Relaxed structures: P63/mmc Hf(10-11) on Ia-3 La2O3(110)

5 cells of Hf(10-11) on 1 of La2O3(110), with [1-543] along [1-1-1]; the film is strained by +0.7% and −1.1% in the plane and +0.2% along its normal. The learned potential PET-MAD placed the film on the substrate, for up to three pairs of terminations. DFT then relaxed up to 6 Å on each side of the interface, with the rest of the substrate held and the rest of the film rigid, and the same atoms of each slab alone.

The interface (Hf50La40O60), relaxed in r2SCAN+rVV10:
150
Lattice="9.8162 0 0 -3.2721 9.2548 0 0 0 43.2" pbc="T T F"
O 5.573 0.933 6.626
La 1.867 5.608 6.575
O 5.866 8.563 6.672
La 4.71 3.201 6.815
O 4.21 5.542 6.758
La -1.835 7.83 6.783
O -0.43 5.976 6.866
La 7.859 1.274 6.978
O 2.182 3.456 6.979
O 6.941 3.511 7.073
O -0.828 9.176 8.291
La 4.751 7.072 8.373
O 2.235 6.875 8.456
O -0.577 2.401 8.601
La -1.573 4.601 8.596
La 1.604 9.248 8.647
O 7.155 6.83 8.697
O 7.274 0.117 8.943
La 1.767 2.192 8.909
O 4.268 2.349 8.928
O 7.106 3.474 10.52
O 4.337 5.976 10.509
La -1.453 7.955 10.487
O -0.543 5.659 10.63
La 8.341 1.429 10.685
La 1.822 6.041 10.686
O 0.886 0.883 10.836
O 2.224 3.686 10.758
O 0.866 8.359 10.821
La 4.739 3.617 10.894
La 7.994 4.759 12.438
O 4.167 9.246 12.366
O -2.488 7.166 12.456
O 4.056 2.019 12.577
La 1.636 2.314 12.666
La 4.908 6.941 12.666
O -0.784 2.609 12.756
O 2.488 6.716 12.877
La 1.822 9.123 12.895
O 5.649 4.636 12.967
La 8.367 1.025 14.442
O 2.377 3.726 14.513
O -0.895 5.52 14.527
O 1.041 0.953 14.602
La 4.722 3.207 14.67
La -1.823 7.834 14.67
O 0.551 8.241 14.738
O 5.993 1.169 14.828
O 5.503 7.937 14.813
La 1.45 5.916 14.899
La 1.45 2.446 16.445
O 5.76 4.558 16.374
O 8.775 2.271 16.463
O 2.721 7.071 16.584
La 4.908 0 16.674
La -1.636 4.627 16.674
O 3.823 2.184 16.763
La 5.095 6.809 16.902
O -2.231 6.984 16.884
O 0.784 4.697 16.974
La 5.095 3.339 18.449
O 1.041 1.318 18.535
O 0.551 8.085 18.52
O 5.993 1.014 18.61
La 8.367 1.421 18.677
La 1.822 6.048 18.677
O 5.503 8.302 18.745
O 7.439 3.735 18.82
O 4.167 5.529 18.835
La -1.823 8.23 18.906
O 0.855 4.621 20.372
La 4.755 0.114 20.502
O 4.158 2.528 20.534
La 1.689 2.33 20.625
O 7.31 6.715 20.632
La 4.873 6.932 20.663
O 2.432 7.204 20.824
O 2.32 0.009 20.945
O -0.719 2.088 20.93
La -1.467 4.561 20.881
O 6.005 0.888 22.476
O 4.285 5.448 22.487
La 1.745 5.523 22.483
O 5.524 8.25 22.527
La 4.838 3.143 22.729
O 2.245 3.254 22.744
La -1.892 8.058 22.689
O 7.224 3.613 22.763
O -0.648 6.008 22.811
La 8.264 1.33 22.991
O 0.39 0.622 24.29
La 4.673 6.862 24.319
La 1.951 8.959 24.417
La 7.769 5.063 24.496
O 2.24 6.552 24.601
La 2.255 1.906 24.659
O -0.099 8.962 25.43
O 7.59 0.219 25.459
O 4.997 2.098 25.522
O 7.07 7.393 25.512
Hf 9.562 0.068 26.242
Hf 1.757 5.709 26.45
Hf 6.901 1.932 26.639
Hf 4.346 3.792 26.72
Hf -0.893 7.514 26.704
Hf 4.076 0.72 27.24
Hf -0.955 4.315 27.231
Hf 6.068 6.269 27.243
Hf 1.442 2.642 27.387
Hf 3.515 8.164 27.351
Hf 6.34 3.827 29.047
Hf 1.763 0.103 29.069
Hf 8.892 1.977 29.079
Hf 3.748 5.686 29.096
Hf 1.093 7.566 29.079
Hf 0.926 4.524 29.549
Hf 5.526 8.194 29.508
Hf 6.138 0.809 29.552
Hf 3.519 2.64 29.6
Hf -1.693 6.317 29.563
Hf 3.819 0.275 31.529
Hf 1.201 2.126 31.529
Hf 8.4 3.977 31.529
Hf 5.782 5.828 31.529
Hf 3.164 7.679 31.529
Hf 8.203 0.92 31.945
Hf 5.585 2.771 31.945
Hf 2.968 4.622 31.945
Hf 0.35 6.473 31.945
Hf -2.268 8.324 31.945
Hf 5.861 0.389 33.946
Hf 3.243 2.24 33.946
Hf 0.626 4.091 33.946
Hf -1.992 5.942 33.946
Hf 5.207 7.793 33.946
Hf 0.432 1.038 34.431
Hf 7.631 2.889 34.431
Hf 5.013 4.74 34.431
Hf 2.395 6.591 34.431
Hf -0.222 8.442 34.431
Hf 7.861 0.429 36.308
Hf 5.244 2.28 36.308
Hf 2.626 4.131 36.308
Hf 0.008 5.982 36.308
Hf -2.609 7.833 36.308
Hf 2.458 1.123 36.687
Hf -0.16 2.974 36.687
Hf 7.039 4.825 36.687
Hf 4.421 6.676 36.687
Hf 1.804 8.527 36.687

The strained slab of P63/mmc Hf(10-11) alone (Hf50), relaxed in r2SCAN+rVV10:
50
Lattice="9.8162 0 0 -3.2721 9.2548 0 0 0 23.04" pbc="T T F"
Hf 6.839 1.807 6.547
Hf 4.222 3.658 6.547
Hf 1.604 5.509 6.547
Hf -1.014 7.36 6.547
Hf 6.185 9.211 6.547
Hf 4.056 0.647 6.952
Hf 1.438 2.498 6.952
Hf -1.18 4.349 6.952
Hf 6.019 6.2 6.952
Hf 3.401 8.051 6.952
Hf 1.674 0.055 8.866
Hf 8.872 1.906 8.866
Hf 6.255 3.757 8.866
Hf 3.637 5.608 8.866
Hf 1.019 7.459 8.866
Hf 6.068 0.717 9.29
Hf 3.45 2.568 9.29
Hf 0.833 4.419 9.29
Hf -1.785 6.27 9.29
Hf 5.414 8.121 9.29
Hf 3.76 0.231 11.311
Hf 1.143 2.082 11.311
Hf 8.341 3.933 11.311
Hf 5.724 5.783 11.311
Hf 3.106 7.634 11.311
Hf 8.144 0.875 11.728
Hf 5.527 2.726 11.728
Hf 2.909 4.577 11.728
Hf 0.291 6.428 11.728
Hf -2.326 8.279 11.728
Hf 5.803 0.344 13.728
Hf 3.185 2.195 13.728
Hf 0.567 4.046 13.728
Hf -2.05 5.897 13.728
Hf 5.148 7.748 13.728
Hf 0.374 0.993 14.213
Hf 7.572 2.844 14.213
Hf 4.955 4.695 14.213
Hf 2.337 6.546 14.213
Hf -0.281 8.397 14.213
Hf 7.803 0.384 16.09
Hf 5.185 2.235 16.09
Hf 2.568 4.086 16.09
Hf -0.05 5.937 16.09
Hf -2.668 7.788 16.09
Hf 2.4 1.079 16.47
Hf -0.218 2.93 16.47
Hf 6.981 4.781 16.47
Hf 4.363 6.632 16.47
Hf 1.745 8.483 16.47

The interface (Hf50La40O60), relaxed in r2SCAN+rVV10:
150
Lattice="9.8162 0 0 -3.2721 9.2548 0 0 0 44.8" pbc="T T F"
La 4.711 0.272 7.317
O 4.1 2.507 7.329
O 0.89 4.561 7.261
La 1.665 2.4 7.549
O 7.115 6.402 7.461
La 4.948 6.988 7.522
O 2.652 7.501 7.541
La -1.365 4.477 7.708
O -0.659 2.122 7.798
O 2.568 0.045 7.872
La 1.816 5.771 9.038
O 4.325 5.663 9.245
O 5.628 8.332 9.204
O 5.627 0.937 9.291
La -1.796 7.83 9.328
La 4.753 3.272 9.424
O 7.13 3.611 9.52
O -0.551 5.779 9.521
La 8.031 1.32 9.635
O 2.262 3.368 9.569
O -0.788 9.168 11.119
O 2.236 6.903 11.184
La 4.723 7.082 11.216
O -0.532 2.456 11.342
La 4.898 0.006 11.422
La -1.616 4.638 11.422
O 7.094 6.813 11.472
La 1.826 2.185 11.632
O 4.312 2.358 11.632
O 7.343 0.053 11.715
O 7.095 3.458 13.244
La -1.45 7.966 13.173
O -0.551 5.642 13.334
O 4.314 5.945 13.259
La 8.367 1.421 13.402
La 1.822 6.048 13.402
O 2.231 3.675 13.47
O 0.895 8.362 13.544
O 0.895 0.901 13.559
La 4.722 3.602 13.63
O 4.167 9.246 15.105
La 7.994 4.759 15.177
O -2.488 7.166 15.195
O 4.056 2.019 15.316
La 1.636 2.314 15.405
La 4.908 6.941 15.405
O -0.784 2.609 15.495
O 2.488 6.716 15.616
La 1.822 9.123 15.634
O 5.649 4.636 15.706
La 8.367 1.025 17.181
O 1.041 0.953 17.341
O 2.377 3.726 17.252
O -0.895 5.52 17.266
La 4.722 3.207 17.409
La -1.823 7.834 17.409
O 0.551 8.241 17.477
O 5.993 1.169 17.567
La 1.45 5.916 17.637
O 5.503 7.937 17.552
O 5.76 4.558 19.113
O 8.775 2.271 19.202
La 1.45 2.446 19.184
O 2.721 7.071 19.323
La 4.908 0 19.413
La -1.636 4.627 19.413
O 3.823 2.184 19.503
La 5.095 6.809 19.641
O -2.231 6.984 19.624
O 0.784 4.697 19.713
La 5.105 3.349 21.224
O 1.02 1.408 21.343
O 0.583 8.087 21.268
O 5.987 1.025 21.367
La 8.343 1.413 21.408
La 1.803 6.031 21.414
O 4.125 5.511 21.505
O 5.54 8.254 21.529
O 7.503 3.763 21.604
La -1.789 8.265 21.588
La 4.736 0.109 23.238
O 3.914 2.474 23.154
O 0.78 4.7 23.283
O -2.284 6.672 23.303
La 4.98 6.822 23.377
O 2.596 7.217 23.425
La 1.589 2.307 23.479
O 2.331 0.05 23.599
O 8.97 2.128 23.581
La -1.572 4.468 23.752
La 1.839 5.845 25.147
O 5.853 0.861 25.249
La 4.785 3.341 25.185
O 5.59 8.155 25.194
La -1.725 7.943 25.272
La 8.199 1.229 25.546
O 4.072 5.778 25.985
O 6.868 3.795 26.173
O 2.267 3.57 26.372
O -0.383 5.34 26.374
Hf 5.084 7.361 27.057
Hf 5.496 0.148 27.16
Hf 0.473 3.722 27.515
Hf 7.596 5.435 27.454
Hf 3.015 1.905 27.611
Hf 3.435 4.912 27.926
Hf 0.509 6.907 27.977
Hf 5.993 3.022 28.081
Hf -1.971 8.66 28.226
Hf 8.558 1.184 28.294
Hf 3.028 7.367 29.769
Hf 5.635 5.53 29.883
Hf 0.447 9.219 29.946
Hf 1.111 1.814 30.018
Hf 8.261 3.684 29.971
Hf 1.298 4.896 30.338
Hf 3.913 3.022 30.422
Hf -1.349 6.721 30.404
Hf 6.514 1.145 30.456
Hf 5.838 8.546 30.452
Hf 8.837 1.678 32.381
Hf 6.219 3.529 32.381
Hf 3.601 5.38 32.381
Hf 0.984 7.231 32.381
Hf -1.634 9.082 32.381
Hf 4.455 1.032 32.797
Hf 1.837 2.882 32.797
Hf -0.78 4.733 32.797
Hf 6.418 6.584 32.797
Hf 3.8 8.435 32.797
Hf 6.793 1.565 34.798
Hf 4.175 3.416 34.798
Hf 1.558 5.267 34.798
Hf -1.06 7.118 34.798
Hf 6.138 8.969 34.798
Hf 2.408 0.915 35.283
Hf -0.21 2.766 35.283
Hf 6.989 4.617 35.283
Hf 4.371 6.468 35.283
Hf 1.753 8.318 35.283
Hf 4.804 1.517 37.16
Hf 2.187 3.368 37.16
Hf -0.431 5.219 37.16
Hf 6.767 7.07 37.16
Hf 4.15 8.921 37.16
Hf 0.385 0.827 37.539
Hf 7.584 2.678 37.539
Hf 4.966 4.529 37.539
Hf 2.348 6.38 37.539
Hf -0.269 8.231 37.539
